Relaxed structures from a DFT study of these cases:
- a Si dangling bond (backed by two O and one Ge) with added H near the interface of SiO2 on Ge(001)
- a Si dangling bond (backed by two O and one Ge) near the interface of SiO2 on Ge(001)

They can include metastable forms and reference structures, such as a clean host or a free molecule. Learned potentials proposed many of the starting structures, and made any amorphous part.

A periodic cell (Ge96H5O71Si30, charge -1), relaxed in r2SCAN:
202
Lattice="11.3532 0 0 0 11.3532 0 -0.0758 -0.4005 28.642" pbc="T T T"
O 11.328 5.704 0.341
O 5.638 11.227 0.34
Ge 9.813 10.119 0.637
Ge 6.941 6.873 0.788
Ge 10.265 4.386 0.87
Ge 6.687 1.122 1.038
Ge 3.635 3.699 1.021
Ge 4.506 10.056 1.027
Ge 1.994 1.857 1.077
Ge 1.127 6.798 1.13
Ge 8.426 5.471 2.149
Ge 11.166 8.586 2.144
Ge 0.051 2.749 2.276
Ge 5.447 2.737 2.342
Ge 5.657 8.351 2.292
Ge 2.853 11.308 2.346
Ge 8.43 11.284 2.267
Ge 2.703 5.473 2.408
Ge 9.897 1.34 3.638
Ge 7.01 4.116 3.64
Ge 9.812 7.031 3.573
Ge 1.332 9.859 3.622
Ge 4.189 6.949 3.679
Ge 7.089 9.785 3.712
Ge 4.216 1.281 3.868
Ge 1.316 4.125 3.865
Ge 2.751 8.414 5.042
Ge 8.444 2.721 5.062
Ge 5.63 5.553 5.094
Ge 11.217 5.631 5.099
Ge 8.474 8.372 5.128
Ge 11.295 11.261 5.082
Ge 2.766 2.705 5.229
Ge 5.663 11.192 5.17
Ge 7.081 1.297 6.541
Ge 9.805 4.181 6.496
Ge 1.336 7.03 6.502
Ge 7.024 6.97 6.532
Ge 4.169 9.785 6.521
Ge 9.896 9.821 6.519
Ge 1.316 1.295 6.572
Ge 4.213 4.161 6.554
Ge 5.635 2.719 7.938
Ge 11.23 2.764 7.9
Ge 2.767 5.615 7.906
Ge 5.608 8.38 7.937
Ge 2.756 11.217 7.936
Ge 8.424 5.563 7.973
Ge 11.296 8.422 7.975
Ge 8.48 11.218 7.954
Ge 4.221 1.259 9.309
Ge 9.877 1.324 9.347
Ge 1.26 4.249 9.263
Ge 7.032 4.129 9.395
Ge 4.197 6.981 9.368
Ge 9.86 6.982 9.389
Ge 1.359 9.832 9.406
Ge 7.059 9.769 9.359
H 2.146 3.343 10.138
Ge 5.623 11.191 10.75
Ge 11.282 -0.064 10.789
Ge 8.454 2.688 10.788
Ge 5.603 5.552 10.794
Ge 11.276 5.577 10.793
Ge 2.805 8.413 10.785
Ge 8.444 8.392 10.801
Ge 3.518 1.934 11.519
Ge 7.022 1.262 12.191
Ge 4.234 4.129 12.241
Ge 9.878 4.096 12.201
Ge 1.38 7.012 12.178
Ge 6.998 6.987 12.234
Ge 4.185 9.841 12.241
Ge 9.83 9.889 12.186
Ge 1.314 1.292 12.295
Ge -0.03 8.523 13.511
Ge 5.703 2.699 13.647
Ge 8.45 5.525 13.566
Ge 2.782 5.552 13.576
Ge 2.715 -0.175 13.711
Ge 8.398 -0.11 13.693
Ge 11.251 2.703 13.712
Ge 5.551 8.388 13.683
Ge 9.941 7.004 14.79
Ge 4.206 1.278 15.018
Ge 1.333 4.207 15.046
Ge 7.16 4.067 15.061
Ge 4.136 6.944 15.103
Ge 6.964 9.787 15.134
Ge 9.84 1.259 15.174
Ge 1.375 9.727 15.179
Ge 0.373 6.16 16.197
Ge 3.055 3.004 16.275
Ge 5.501 5.297 16.328
Ge 8.69 8.457 16.251
Ge 2.237 7.8 16.389
Ge 5.537 -0.094 16.532
Ge 8.863 3.056 16.493
Ge 11.008 10.89 16.512
H 10.004 4.048 16.698
O 4.22 4.201 16.888
O 9.902 9.564 16.878
O 6.652 0.985 17.396
O 8.258 7.622 17.745
O 2.432 2.342 17.817
O 6.407 5.694 17.82
O 10.839 6.052 17.755
O 4.589 10.471 17.846
H 2.533 8.088 17.859
O 5.707 8.132 18.119
O 11.259 0.002 18.224
O 8.402 2.699 18.184
Si 6.917 7.095 18.449
Si 7.053 1.939 18.639
O 1.274 4.53 18.727
Si 5.153 9.409 18.933
O 5.89 2.994 18.988
Si 2.21 3.278 19.105
Si 0.136 5.588 19.153
O 8.915 10.588 19.358
Si 10.521 10.742 19.529
O 3.561 3.915 19.691
O 6.369 10.009 19.789
O 0.799 6.873 19.889
O 11.042 9.255 19.895
O 7.255 1.11 20.009
O 4.025 8.893 19.957
Si 5.08 3.743 20.141
O 10.392 4.886 20.096
O 7.244 7.04 20.058
Si 7.608 10.91 20.239
O 1.566 2.421 20.321
O 5.588 5.22 20.475
O 10.82 0.371 20.784
Si 0.479 8.188 20.772
Si 6.87 5.894 21.149
O 9.524 2.631 21.229
Si 9.563 4.247 21.315
O 8.064 4.817 21.272
Si 3.383 8.403 21.345
O 1.841 8.882 21.316
O 3.361 6.778 21.467
O 5.143 2.976 21.571
O 1.66 4.557 21.827
O 7.862 10.64 21.808
Si 10.425 1.457 21.901
Si 1.602 2.91 21.867
O 11.042 7.676 22.101
Si 2.659 5.695 22.457
O 0.355 2.18 22.566
O 6.471 6.399 22.649
O 4.177 9.083 22.585
O 2.882 2.429 22.713
O 10.302 4.624 22.713
Si 4.249 3.272 22.889
O 9.66 0.692 23.109
O 3.861 4.834 23.137
Si 8.174 0.077 23.181
O 7.161 1.318 23.394
O 1.762 6.582 23.475
O 4.853 0.145 23.55
Si 0.357 7.405 23.558
Si 4.338 10.009 23.903
O 5.068 2.723 24.149
O 8.32 5.365 24.135
Si 5.781 1.281 24.226
Si 9.906 5.157 24.18
Si 7.049 6.333 24.171
O 0.612 8.847 24.229
O 7.954 10.388 24.395
O 10.682 6.547 24.454
O 7.527 7.82 24.553
O 2.893 10.191 24.587
O 5.473 9.389 24.893
Si 7.073 9.252 25.133
Si 1.618 9.507 25.291
O 10.215 4.132 25.394
O 6.118 5.735 25.378
O 6.077 1.01 25.802
O 8.289 2.442 26.046
O 2.197 8.326 26.235
O 0.786 10.584 26.178
Si 9.195 3.685 26.575
H 9.645 7.984 26.603
O 7.468 9.287 26.711
Si 6.87 2.059 26.752
O 6.003 3.446 26.833
Si 6.527 4.985 26.781
O 8.159 4.913 26.916
Si 8.641 8.521 27.548
Si 2.434 8.364 27.829
Si 0.793 10.866 27.78
O 9.94 3.236 27.926
O 1.656 0.852 28.046
O 5.928 5.76 28.078
O 7.215 1.474 28.2
H 3.909 3.651 28.227
O 3.938 8.822 28.176
O 2.068 6.921 28.416
O 10.722 -0.319 28.522
O 8.075 7.377 28.517
O 1.448 9.517 28.455

A periodic cell (Ge96H5O71Si30, charge +1), relaxed in r2SCAN:
202
Lattice="11.3532 0 0 0 11.3532 0 -0.0758 -0.4005 28.642" pbc="T T T"
O 11.342 5.67 0.352
O 5.639 11.201 0.354
Ge 9.82 10.108 0.611
Ge 6.931 6.858 0.792
Ge 10.263 4.362 0.864
Ge 6.692 1.103 1.026
Ge 3.634 3.688 1.02
Ge 4.503 10.033 1.028
Ge 1.997 1.84 1.081
Ge 1.131 6.78 1.123
Ge 8.43 5.457 2.142
Ge 11.16 8.563 2.12
Ge 0.045 2.725 2.275
Ge 5.445 2.718 2.33
Ge 5.647 8.326 2.303
Ge 2.853 11.286 2.35
Ge 8.429 11.256 2.253
Ge 2.706 5.462 2.412
Ge 9.888 1.311 3.632
Ge 7 4.105 3.622
Ge 9.816 7.016 3.566
Ge 1.329 9.811 3.605
Ge 4.187 6.932 3.702
Ge 7.088 9.766 3.706
Ge 4.219 1.265 3.862
Ge 1.315 4.106 3.855
Ge 8.413 2.693 5.041
Ge 5.639 5.536 5.104
Ge 11.23 5.615 5.089
Ge 2.744 8.39 5.065
Ge 8.474 8.351 5.12
Ge 11.282 11.203 5.052
Ge 2.771 2.7 5.22
Ge 5.661 11.172 5.163
Ge 1.356 1.211 6.516
Ge 7.062 1.276 6.546
Ge 9.765 4.191 6.451
Ge 1.327 6.998 6.531
Ge 7.037 6.959 6.541
Ge 4.171 9.78 6.53
Ge 9.892 9.788 6.522
Ge 4.236 4.125 6.565
Ge 11.024 2.503 7.697
Ge 2.841 5.623 7.918
Ge 5.613 8.38 7.936
Ge 8.452 11.182 7.945
Ge 5.647 2.702 7.978
Ge 8.435 5.557 7.99
Ge 11.301 8.409 7.986
Ge 2.77 11.201 7.98
H 0.621 3.444 8.68
Ge 4.21 1.275 9.378
Ge 9.823 1.251 9.393
Ge 7.043 4.132 9.41
Ge 4.232 6.998 9.402
Ge 9.875 6.979 9.402
Ge 1.361 9.815 9.421
Ge 7.016 9.785 9.37
Ge 1.618 4.376 9.625
Ge 5.62 -0.147 10.804
Ge 11.304 -0.076 10.808
Ge 8.466 2.707 10.805
Ge 5.63 5.556 10.82
Ge 2.813 8.413 10.809
Ge 8.439 8.407 10.816
Ge 2.854 2.674 10.882
Ge 11.293 5.616 10.891
Ge 7.057 1.264 12.208
Ge 9.912 4.076 12.237
Ge 9.835 9.896 12.201
Ge 1.355 1.303 12.291
Ge 4.266 4.121 12.269
Ge 1.413 7.041 12.252
Ge 7.021 6.99 12.255
Ge 4.211 9.812 12.266
Ge 11.311 8.535 13.546
Ge 5.689 2.656 13.649
Ge 8.468 5.518 13.577
Ge 2.825 5.554 13.625
Ge 2.767 -0.15 13.695
Ge 8.42 -0.103 13.719
Ge 11.306 2.702 13.75
Ge 5.592 8.393 13.724
Ge 9.934 7.005 14.824
Ge 7.115 4.079 15.033
Ge 4.199 1.286 15.061
Ge 1.357 4.236 15.09
Ge 4.159 6.972 15.143
Ge 9.851 1.284 15.191
Ge 1.365 9.789 15.151
Ge 6.994 9.808 15.166
Ge 0.385 6.201 16.225
Ge 3.062 3.023 16.321
Ge 8.713 8.475 16.292
Ge 5.514 5.319 16.356
Ge 2.247 7.87 16.388
Ge 8.816 3.079 16.477
Ge 11.031 10.934 16.537
Ge 5.544 -0.101 16.552
H 9.908 4.133 16.64
O 10.008 9.529 16.833
O 4.239 4.218 16.906
O 6.64 1.016 17.373
O 2.446 2.338 17.841
O 6.513 5.694 17.782
O 10.846 6.058 17.761
O 8.285 7.692 17.801
H 2.535 8.2 17.849
O 4.6 10.436 17.832
O 5.703 8.087 18.131
O 11.3 0.014 18.237
O 8.377 2.723 18.16
Si 6.952 7.098 18.476
Si 7.035 1.954 18.639
O 1.245 4.504 18.725
Si 5.172 9.383 18.938
O 5.867 2.997 18.988
Si 2.204 3.276 19.136
Si 0.132 5.583 19.171
O 8.949 10.623 19.326
Si 10.552 10.747 19.546
O 3.552 3.944 19.686
O 6.419 9.995 19.734
O 0.811 6.869 19.883
O 11.053 9.248 19.879
O 7.253 1.108 19.989
O 4.052 8.893 19.973
Si 5.067 3.759 20.146
O 10.371 4.899 20.1
O 7.277 7.028 20.077
Si 7.636 10.913 20.217
O 1.582 2.412 20.349
O 5.595 5.237 20.439
O 10.853 0.361 20.803
Si 0.489 8.187 20.769
O 9.548 2.618 21.217
Si 6.875 5.875 21.158
Si 9.56 4.233 21.322
O 8.05 4.779 21.275
O 1.851 8.887 21.301
Si 3.39 8.402 21.358
O 3.362 6.777 21.474
O 5.136 3.002 21.576
O 1.666 4.555 21.837
O 7.886 10.638 21.781
Si 10.442 1.45 21.917
Si 1.611 2.908 21.898
O 11.049 7.678 22.094
Si 2.661 5.698 22.472
O 0.362 2.179 22.591
O 4.174 9.082 22.599
O 2.893 2.434 22.741
O 10.295 4.614 22.719
O 6.463 6.369 22.655
Si 4.256 3.284 22.909
O 9.664 0.684 23.112
Si 8.18 0.063 23.169
O 3.863 4.844 23.158
O 7.162 1.298 23.382
O 1.757 6.587 23.483
O 4.843 0.149 23.554
Si 0.351 7.407 23.558
Si 4.332 10.014 23.914
O 8.314 5.347 24.15
Si 5.787 1.275 24.222
O 5.095 2.729 24.153
Si 9.902 5.155 24.184
Si 7.039 6.31 24.178
O 0.603 8.848 24.232
O 10.669 6.551 24.448
O 7.953 10.363 24.372
O 7.505 7.799 24.56
O 2.887 10.192 24.601
O 5.467 9.395 24.904
Si 7.066 9.242 25.122
Si 1.612 9.502 25.293
O 10.218 4.14 25.409
O 6.111 5.71 25.389
O 6.085 1 25.798
O 8.287 2.443 26.047
O 2.19 8.319 26.239
O 0.778 10.57 26.194
Si 9.193 3.683 26.576
H 9.625 7.906 26.612
Si 6.873 2.045 26.75
O 7.477 9.279 26.702
Si 6.524 4.968 26.79
O 6.003 3.428 26.866
O 8.156 4.907 26.943
Si 8.632 8.495 27.534
Si 2.434 8.348 27.826
Si 0.804 10.853 27.79
O 9.932 3.216 27.931
O 1.674 0.836 28.058
O 5.924 5.75 28.09
O 7.227 1.446 28.197
H 3.908 3.643 28.227
O 3.941 8.796 28.186
O 2.072 6.903 28.418
O 1.456 9.502 28.471
O 10.747 -0.318 28.561
O 8.055 7.417 28.575

A periodic cell (Ge96H5O71Si30, charge +1), relaxed in r2SCAN:
202
Lattice="11.3532 0 0 0 11.3532 0 -0.0758 -0.4005 28.642" pbc="T T T"
O 11.33 5.701 0.355
O 5.643 11.217 0.355
Ge 9.82 10.125 0.609
Ge 6.928 6.869 0.789
Ge 10.263 4.383 0.866
Ge 6.693 1.119 1.03
Ge 3.636 3.705 1.018
Ge 4.503 10.049 1.022
Ge 1.996 1.861 1.073
Ge 1.128 6.802 1.128
Ge 8.425 5.471 2.141
Ge 11.161 8.589 2.128
Ge 0.047 2.744 2.273
Ge 5.449 2.736 2.333
Ge 5.645 8.341 2.297
Ge 2.852 11.306 2.339
Ge 8.433 11.275 2.256
Ge 2.7 5.475 2.409
Ge 9.892 1.332 3.636
Ge 7.009 4.118 3.63
Ge 9.809 7.034 3.558
Ge 1.324 9.855 3.611
Ge 4.183 6.947 3.691
Ge 7.088 9.781 3.7
Ge 4.22 1.276 3.855
Ge 1.314 4.121 3.857
Ge 2.745 8.422 5.042
Ge 8.431 2.716 5.055
Ge 5.636 5.55 5.094
Ge 11.214 5.629 5.081
Ge 8.472 8.37 5.117
Ge 11.292 11.252 5.079
Ge 2.769 2.7 5.213
Ge 5.665 11.188 5.16
Ge 7.068 1.293 6.543
Ge 4.225 4.135 6.545
Ge 9.793 4.191 6.476
Ge 1.321 7.032 6.49
Ge 7.025 6.975 6.527
Ge 4.168 9.795 6.52
Ge 9.889 9.817 6.515
Ge 1.336 1.282 6.56
Ge 11.199 2.719 7.863
Ge 2.811 5.633 7.878
Ge 5.598 8.382 7.931
Ge 8.475 11.221 7.949
Ge 5.643 2.72 7.968
Ge 8.424 5.57 7.965
Ge 11.288 8.419 7.97
Ge 2.751 11.208 7.961
Ge 1.123 4.379 9.119
Ge 7.032 9.788 9.349
Ge 4.256 1.217 9.353
Ge 9.87 1.313 9.361
Ge 7.051 4.134 9.399
Ge 4.204 6.984 9.384
Ge 9.836 7.005 9.387
Ge 1.355 9.814 9.409
H 2.035 3.381 10.101
Ge 11.285 -0.084 10.787
Ge 8.463 2.692 10.793
Ge 5.624 5.551 10.794
Ge 11.248 5.606 10.831
Ge 2.803 8.405 10.792
Ge 8.42 8.412 10.812
Ge 5.647 11.17 10.807
Ge 3.018 2.447 11.059
Ge 7.064 1.25 12.204
Ge 9.901 4.066 12.216
Ge 1.404 6.999 12.197
Ge 7.014 6.977 12.246
Ge 9.833 9.883 12.195
Ge 1.327 1.218 12.341
Ge 4.287 4.131 12.283
Ge 4.209 9.787 12.258
Ge 11.313 8.497 13.516
Ge 2.801 5.537 13.612
Ge 8.467 5.505 13.569
Ge 8.421 -0.119 13.718
Ge 5.698 2.637 13.656
Ge 11.297 2.696 13.741
Ge 5.587 8.373 13.72
Ge 2.774 11.148 13.726
Ge 9.929 6.994 14.814
Ge 7.12 4.07 15.035
Ge 4.197 1.27 15.062
Ge 1.347 4.219 15.087
Ge 4.147 6.952 15.13
Ge 9.851 1.271 15.188
Ge 1.352 9.739 15.155
Ge 6.986 9.795 15.161
Ge 0.372 6.183 16.222
Ge 3.053 3.006 16.317
Ge 5.506 5.304 16.348
Ge 8.706 8.462 16.281
Ge 2.242 7.835 16.395
Ge 8.82 3.064 16.478
Ge 11.027 10.916 16.531
Ge 5.547 -0.109 16.553
H 9.911 4.119 16.64
O 9.988 9.525 16.835
O 4.238 4.195 16.894
O 6.644 1.007 17.374
O 2.439 2.329 17.839
O 6.491 5.683 17.782
O 10.836 6.041 17.758
O 8.28 7.663 17.782
O 4.599 10.432 17.833
H 2.538 8.163 17.854
O 5.704 8.086 18.121
O 11.297 0.003 18.229
O 8.38 2.713 18.162
Si 6.944 7.086 18.467
Si 7.036 1.946 18.64
O 1.245 4.499 18.722
Si 5.173 9.377 18.936
O 5.869 2.991 18.986
Si 2.204 3.271 19.133
Si 0.13 5.575 19.169
O 8.947 10.617 19.329
Si 10.551 10.743 19.543
O 3.555 3.942 19.672
O 6.419 9.987 19.733
O 0.807 6.866 19.875
O 11.052 9.245 19.877
O 7.251 1.101 19.991
O 4.053 8.884 19.968
Si 5.066 3.753 20.143
O 10.373 4.89 20.102
O 7.272 7.021 20.067
Si 7.635 10.905 20.22
O 1.589 2.409 20.351
O 5.594 5.23 20.442
O 10.855 0.363 20.793
Si 0.49 8.182 20.765
O 9.543 2.615 21.22
Si 6.875 5.874 21.155
Si 9.56 4.23 21.324
O 8.052 4.78 21.275
O 1.852 8.883 21.295
Si 3.391 8.399 21.355
O 3.363 6.775 21.475
O 5.125 2.992 21.571
O 1.669 4.554 21.836
O 7.881 10.631 21.784
Si 10.441 1.447 21.913
Si 1.612 2.907 21.899
O 11.052 7.674 22.09
Si 2.662 5.697 22.473
O 0.36 2.177 22.587
O 6.465 6.374 22.649
O 4.175 9.086 22.593
O 10.297 4.613 22.719
O 2.889 2.433 22.75
Si 4.255 3.281 22.91
O 9.668 0.674 23.106
Si 8.181 0.06 23.17
O 3.865 4.842 23.156
O 7.168 1.3 23.381
O 1.758 6.586 23.483
O 4.85 0.15 23.555
Si 0.353 7.409 23.557
Si 4.334 10.015 23.911
O 5.1 2.731 24.15
O 8.315 5.349 24.143
Si 5.793 1.277 24.222
Si 9.903 5.158 24.183
Si 7.041 6.314 24.173
O 0.605 8.852 24.227
O 10.669 6.555 24.445
O 7.954 10.366 24.377
O 7.511 7.803 24.552
O 2.889 10.194 24.595
O 5.468 9.392 24.9
Si 7.067 9.241 25.122
Si 1.612 9.509 25.289
O 10.22 4.146 25.409
O 6.111 5.717 25.383
O 6.09 1.007 25.799
O 8.29 2.453 26.049
O 2.186 8.327 26.238
O 0.78 10.582 26.186
Si 9.195 3.694 26.577
H 9.625 7.913 26.616
O 7.472 9.276 26.702
Si 6.876 2.056 26.75
Si 6.525 4.978 26.786
O 6.005 3.439 26.862
O 8.157 4.919 26.938
Si 8.633 8.504 27.539
Si 2.433 8.364 27.825
Si 0.802 10.868 27.782
O 9.936 3.233 27.933
O 1.671 0.854 28.05
O 5.925 5.766 28.082
O 7.228 1.461 28.199
H 3.917 3.662 28.228
O 3.941 8.817 28.178
O 2.075 6.922 28.426
O 10.743 -0.303 28.549
O 1.454 9.52 28.466
O 8.062 7.429 28.585

A periodic cell (Ge96H5O71Si30, charge +1), relaxed in r2SCAN:
202
Lattice="11.3532 0 0 0 11.3532 0 -0.0758 -0.4005 28.642" pbc="T T T"
O 0 5.663 0.367
O 5.617 11.223 0.357
Ge 9.824 10.103 0.619
Ge 6.928 6.855 0.799
Ge 10.252 4.365 0.856
Ge 6.694 1.104 1.032
Ge 3.635 3.677 1.033
Ge 4.504 10.021 1.009
Ge 1.992 1.829 1.083
Ge 1.133 6.78 1.142
Ge 11.159 8.562 2.144
Ge 0.01 2.705 2.246
Ge 8.431 5.46 2.152
Ge 5.459 2.727 2.346
Ge 5.646 8.328 2.305
Ge 2.838 11.247 2.325
Ge 8.426 11.25 2.261
Ge 2.712 5.452 2.422
Ge 9.816 7.013 3.586
Ge 1.321 9.816 3.639
Ge 9.878 1.307 3.65
Ge 7.036 4.093 3.653
Ge 4.176 6.945 3.707
Ge 7.085 9.767 3.719
Ge 4.248 1.203 3.818
Ge 1.248 4.123 3.817
Ge 2.523 2.432 5.009
Ge 8.46 2.709 5.098
Ge 5.699 5.598 5.077
Ge 11.207 5.613 5.132
Ge 2.741 8.393 5.086
Ge 8.481 8.364 5.134
Ge 11.256 11.202 5.09
Ge 5.668 11.164 5.2
H 3.43 3.392 5.994
Ge 9.827 4.165 6.543
Ge 1.338 6.992 6.545
Ge 1.254 1.198 6.636
Ge 7.083 1.282 6.562
Ge 7.059 6.987 6.574
Ge 4.17 9.772 6.551
Ge 9.88 9.786 6.556
Ge 4.471 4.38 6.802
Ge 11.264 2.755 7.963
Ge 2.762 5.624 8.034
Ge 8.449 5.561 8.005
Ge 5.607 8.382 7.969
Ge 11.302 8.401 8.003
Ge 2.774 11.197 7.992
Ge 8.481 11.218 7.982
Ge 5.703 2.684 8.057
Ge 4.188 1.279 9.409
Ge 9.884 1.316 9.382
Ge 1.368 4.123 9.409
Ge 4.216 7.008 9.442
Ge 9.874 6.976 9.428
Ge 1.356 9.819 9.441
Ge 7.026 9.803 9.382
Ge 7.082 4.147 9.466
Ge 5.617 -0.146 10.816
Ge 11.288 -0.069 10.819
Ge 2.781 2.695 10.837
Ge 8.492 2.695 10.839
Ge 5.618 5.555 10.843
Ge 11.311 5.552 10.832
Ge 2.801 8.422 10.839
Ge 8.432 8.408 10.828
Ge 7.052 1.264 12.218
Ge 4.219 4.106 12.241
Ge 1.391 6.999 12.22
Ge 9.828 9.894 12.209
Ge 1.356 1.297 12.292
Ge 9.917 4.091 12.25
Ge 7.015 6.991 12.268
Ge 4.204 9.82 12.285
Ge 11.303 8.508 13.527
Ge 5.658 2.657 13.631
Ge 2.81 5.547 13.617
Ge 8.46 5.517 13.587
Ge 2.757 -0.147 13.709
Ge 8.412 -0.106 13.729
Ge 11.304 2.7 13.749
Ge 5.584 8.393 13.732
Ge 9.925 7.004 14.829
Ge 7.088 4.074 15.023
Ge 4.192 1.289 15.068
Ge 1.351 4.232 15.092
Ge 4.144 6.966 15.136
Ge 1.349 9.773 15.141
Ge 9.848 1.286 15.192
Ge 6.984 9.806 15.175
Ge 0.378 6.196 16.224
Ge 3.054 3.025 16.326
Ge 8.705 8.474 16.295
Ge 5.499 5.318 16.356
Ge 2.236 7.865 16.385
Ge 8.796 3.078 16.467
Ge 11.022 10.931 16.535
Ge 5.536 -0.1 16.557
H 9.876 4.146 16.622
O 9.99 9.536 16.843
O 4.228 4.22 16.92
O 6.638 1.006 17.384
O 2.438 2.334 17.844
O 6.496 5.696 17.784
O 10.842 6.056 17.762
O 8.278 7.684 17.802
H 2.528 8.196 17.845
O 4.587 10.439 17.838
O 5.698 8.095 18.13
O 11.287 0.016 18.236
O 8.368 2.728 18.156
Si 6.941 7.099 18.474
Si 7.034 1.951 18.643
O 1.248 4.506 18.728
Si 5.162 9.387 18.941
O 5.861 2.988 18.996
Si 2.196 3.271 19.139
Si 0.129 5.581 19.17
O 8.94 10.606 19.338
Si 10.544 10.745 19.545
O 3.545 3.927 19.701
O 6.403 10.004 19.742
O 0.806 6.866 19.887
O 11.057 9.25 19.878
O 7.263 1.11 19.994
O 4.045 8.889 19.978
O 10.368 4.894 20.097
O 7.26 7.03 20.077
Si 5.062 3.75 20.154
Si 7.628 10.91 20.224
O 1.563 2.409 20.349
O 5.586 5.23 20.444
O 10.84 0.361 20.803
Si 0.485 8.185 20.77
O 9.537 2.619 21.221
Si 6.865 5.876 21.156
Si 9.553 4.234 21.318
O 8.045 4.785 21.274
O 1.846 8.881 21.312
Si 3.385 8.396 21.362
O 3.357 6.771 21.48
O 5.136 2.997 21.587
O 1.657 4.551 21.841
O 7.869 10.636 21.791
Si 10.43 1.45 21.917
Si 1.6 2.904 21.897
O 11.038 7.678 22.092
Si 2.651 5.693 22.475
O 0.351 2.176 22.594
O 4.17 9.075 22.605
O 2.883 2.428 22.738
O 10.289 4.618 22.714
O 6.454 6.372 22.654
Si 4.246 3.278 22.914
O 9.652 0.684 23.113
Si 8.169 0.062 23.176
O 3.851 4.837 23.164
O 7.15 1.296 23.396
O 1.744 6.583 23.483
O 4.833 0.14 23.57
Si 0.339 7.405 23.555
Si 4.329 10.002 23.922
O 8.303 5.339 24.147
Si 5.774 1.271 24.233
O 5.076 2.722 24.163
Si 9.892 5.155 24.177
Si 7.033 6.309 24.175
O 0.593 8.845 24.232
O 10.655 6.553 24.446
O 7.95 10.364 24.383
O 7.51 7.795 24.559
O 2.887 10.172 24.618
O 5.467 9.384 24.91
Si 7.067 9.235 25.126
Si 1.603 9.488 25.297
O 10.21 4.139 25.401
O 6.103 5.715 25.39
O 6.073 1.002 25.812
O 8.275 2.447 26.049
O 2.165 8.296 26.245
O 0.773 10.559 26.199
Si 9.184 3.689 26.567
H 9.621 7.885 26.623
O 7.477 9.265 26.708
Si 6.864 2.051 26.756
Si 6.518 4.975 26.789
O 5.996 3.436 26.872
O 8.151 4.915 26.94
Si 8.634 8.487 27.543
Si 2.433 8.338 27.827
Si 0.806 10.845 27.793
O 9.929 3.226 27.921
O 1.678 0.829 28.058
O 5.923 5.761 28.091
O 7.222 1.458 28.206
H 3.916 3.636 28.243
O 3.945 8.793 28.163
O 2.086 6.9 28.445
O 1.459 9.495 28.475
O 10.753 -0.322 28.573
O 8.059 7.426 28.603
